Relaxed structures: R-3m Bi2GeTe4(0001) on I4/mmm RbAgO(110)

5 cells of Bi2GeTe4(0001) on 2 of RbAgO(110), with [10-10] along [1-1-1]; the film is strained by +2.8% and −3.1% in the plane and +0.8% along its normal. The learned potential PET-MAD placed the film on the substrate, for up to three pairs of terminations. DFT then relaxed up to 6 Å on each side of the interface, with the rest of the substrate held and the rest of the film rigid, and the same atoms of each slab alone.

The interface (24 Ag, 20 Bi, 10 Ge, 24 O, 24 Rb and 40 Te atoms), relaxed in r2SCAN+rVV10:
142
Lattice="-2.8728 7.0481 0 -8.6185 -7.0481 0 0 0 60.48" pbc="T T F"
Rb -8.615 -4.753 6.643
Rb -5.739 -2.295 6.644
Rb -5.742 2.295 6.643
Rb -2.866 4.753 6.644
Ag -8.615 0 6.95
Ag -2.87 0 6.95
O -8.611 -2.053 6.972
O -2.865 -2.053 6.972
O -8.617 2.053 6.976
O -2.871 2.053 6.976
Ag -8.613 -2.065 9.018
Ag -2.868 -2.065 9.018
Ag -8.617 2.071 9.02
Ag -2.871 2.071 9.02
O -8.618 -2.046 11.066
O -2.873 -2.046 11.066
Ag -8.618 0 11.076
Ag -2.873 0 11.076
O -8.618 2.046 11.066
O -2.873 2.046 11.066
Rb -8.618 -4.84 11.229
Rb -5.746 -2.209 11.229
Rb -5.746 2.209 11.229
Rb -2.873 4.84 11.229
Rb -8.618 -2.209 13.86
Rb -2.873 -2.209 13.86
Rb -8.618 2.209 13.86
Rb -2.873 2.209 13.86
O -8.618 -5.002 14.023
O -5.746 -2.046 14.023
Ag -5.746 0 14.013
Ag 0 0 14.013
O -5.746 2.046 14.023
O -2.873 5.002 14.023
Ag -8.618 -4.993 16.069
Ag -5.746 -2.055 16.069
Ag -5.746 2.055 16.069
Ag -2.873 4.993 16.069
O -8.618 -5.002 18.114
O -5.746 -2.046 18.114
Ag -5.746 0 18.124
Ag 0 0 18.124
O -5.746 2.046 18.114
O -2.873 5.002 18.114
Rb -8.618 -2.209 18.277
Rb -2.873 -2.209 18.277
Rb -8.618 2.209 18.277
Rb -2.873 2.209 18.277
Rb -8.618 -4.84 20.908
Rb -5.746 -2.209 20.908
Rb -5.746 2.209 20.908
Rb -2.873 4.84 20.908
Ag -8.618 0.002 21.039
O -8.617 -2.042 21.056
O -2.871 -2.044 21.08
Ag -2.872 -0.001 21.062
O -8.619 2.046 21.058
O -2.873 2.043 21.076
Ag -8.626 -2.035 23.105
Ag -2.885 -2.043 23.133
Ag -8.627 2.042 23.107
Ag -2.888 2.043 23.128
O -8.638 -2.035 25.144
O -8.642 2.042 25.147
O -2.901 -2.043 25.172
Ag -8.642 0.004 25.208
Ag -2.9 0.002 25.238
O -2.898 2.047 25.166
Rb -8.634 -4.73 25.412
Rb -5.767 -2.308 25.443
Rb -5.767 2.28 25.496
Rb -2.9 4.774 25.455
Te -9.01 -1.928 28.518
Te -8.459 2.281 28.534
Te -4.994 -0.488 28.578
Te -1.008 0.838 28.6
Te -4.428 3.703 28.663
Bi -8.046 -4.245 30.296
Bi -4.06 -2.854 30.339
Bi -7.46 -0.024 30.304
Bi -3.439 1.393 30.372
Bi -2.813 5.622 30.363
Te -6.474 -2.318 32.416
Te -2.431 -0.929 32.427
Te -9.907 0.508 32.429
Te -5.903 1.909 32.405
Te -1.857 3.307 32.419
Ge -8.915 -1.816 34.08
Ge -4.893 -0.407 34.08
Ge -0.871 1.003 34.08
Ge -8.341 2.413 34.08
Ge -4.319 3.822 34.08
Te -7.941 -4.151 35.733
Te -3.919 -2.741 35.733
Te -7.367 0.078 35.733
Te -3.345 1.488 35.733
Te -2.77 5.717 35.733
Bi -6.404 -2.257 37.833
Bi -2.382 -0.848 37.833
Bi -9.851 0.562 37.833
Bi -5.83 1.971 37.833
Bi -1.807 3.381 37.833
Te -8.866 -1.756 39.579
Te -4.844 -0.347 39.579
Te -0.822 1.063 39.579
Te -8.291 2.473 39.579
Te -4.269 3.882 39.579
Te -7.998 -4.229 42.78
Te -3.976 -2.819 42.78
Te -7.423 0 42.78
Te -3.402 1.41 42.78
Te -2.827 5.639 42.78
Bi -6.442 -2.312 44.529
Bi -2.42 -0.902 44.529
Bi -9.89 0.507 44.529
Bi -5.868 1.917 44.529
Bi -1.846 3.326 44.529
Te -8.921 -1.836 46.629
Te -4.899 -0.426 46.629
Te -0.877 0.984 46.629
Te -8.347 2.393 46.629
Te -4.325 3.803 46.629
Ge -7.957 -4.166 48.281
Ge -3.936 -2.756 48.281
Ge -7.383 0.063 48.281
Ge -3.361 1.473 48.281
Ge -2.786 5.702 48.281
Te -6.381 -2.237 49.92
Te -2.359 -0.827 49.92
Te -9.828 0.582 49.92
Te -5.806 1.992 49.92
Te -1.784 3.402 49.92
Bi -8.836 -1.721 52.031
Bi -4.814 -0.311 52.031
Bi -0.792 1.098 52.031
Bi -8.261 2.508 52.031
Bi -4.239 3.918 52.031
Te -7.843 -4.027 53.772
Te -3.821 -2.618 53.772
Te -7.268 0.202 53.772
Te -3.246 1.611 53.772
Te -2.672 5.84 53.772

The strained slab of R-3m Bi2GeTe4(0001) alone (20 Bi, 10 Ge and 40 Te atoms), relaxed in r2SCAN+rVV10:
70
Lattice="-2.8728 7.0481 0 -8.6185 -7.0481 0 0 0 38.4" pbc="T T F"
Te -9.03 -1.924 6.609
Te -5.008 -0.514 6.61
Te -0.986 0.895 6.609
Te -8.455 2.305 6.609
Te -4.434 3.715 6.61
Bi -8.037 -4.24 8.346
Bi -4.015 -2.831 8.347
Bi -7.462 -0.012 8.346
Bi -3.44 1.398 8.346
Bi -2.865 5.627 8.346
Te -6.468 -2.308 10.447
Te -2.446 -0.899 10.447
Te -9.915 0.512 10.447
Te -5.893 1.92 10.447
Te -1.871 3.331 10.447
Ge -8.92 -1.798 12.101
Ge -4.898 -0.388 12.101
Ge -0.876 1.021 12.101
Ge -8.346 2.431 12.101
Ge -4.324 3.84 12.101
Te -7.946 -4.133 13.754
Te -3.925 -2.723 13.754
Te -7.372 0.096 13.754
Te -3.35 1.506 13.754
Te -2.775 5.735 13.754
Bi -6.409 -2.239 15.853
Bi -2.387 -0.83 15.853
Bi -9.857 0.58 15.853
Bi -5.835 1.99 15.853
Bi -1.813 3.399 15.853
Te -8.871 -1.738 17.6
Te -4.849 -0.328 17.6
Te -0.827 1.081 17.6
Te -8.296 2.491 17.6
Te -4.274 3.901 17.6
Te -8.003 -4.211 20.801
Te -3.981 -2.801 20.801
Te -7.429 0.018 20.801
Te -3.407 1.428 20.801
Te -2.832 5.657 20.801
Bi -6.447 -2.294 22.549
Bi -2.425 -0.884 22.549
Bi -9.895 0.525 22.549
Bi -5.873 1.935 22.549
Bi -1.851 3.345 22.549
Te -8.927 -1.818 24.649
Te -4.904 -0.408 24.649
Te -0.883 1.002 24.649
Te -8.352 2.411 24.649
Te -4.33 3.821 24.649
Ge -7.963 -4.147 26.302
Ge -3.941 -2.738 26.302
Ge -7.388 0.081 26.302
Ge -3.366 1.491 26.302
Ge -2.792 5.72 26.302
Te -6.386 -2.219 27.94
Te -2.364 -0.809 27.94
Te -9.833 0.6 27.94
Te -5.811 2.01 27.94
Te -1.789 3.42 27.94
Bi -8.841 -1.703 30.052
Bi -4.819 -0.293 30.052
Bi -0.797 1.116 30.052
Bi -8.267 2.526 30.052
Bi -4.245 3.936 30.052
Te -7.848 -4.009 31.792
Te -3.826 -2.599 31.792
Te -7.273 0.22 31.792
Te -3.251 1.629 31.792
Te -2.677 5.858 31.792
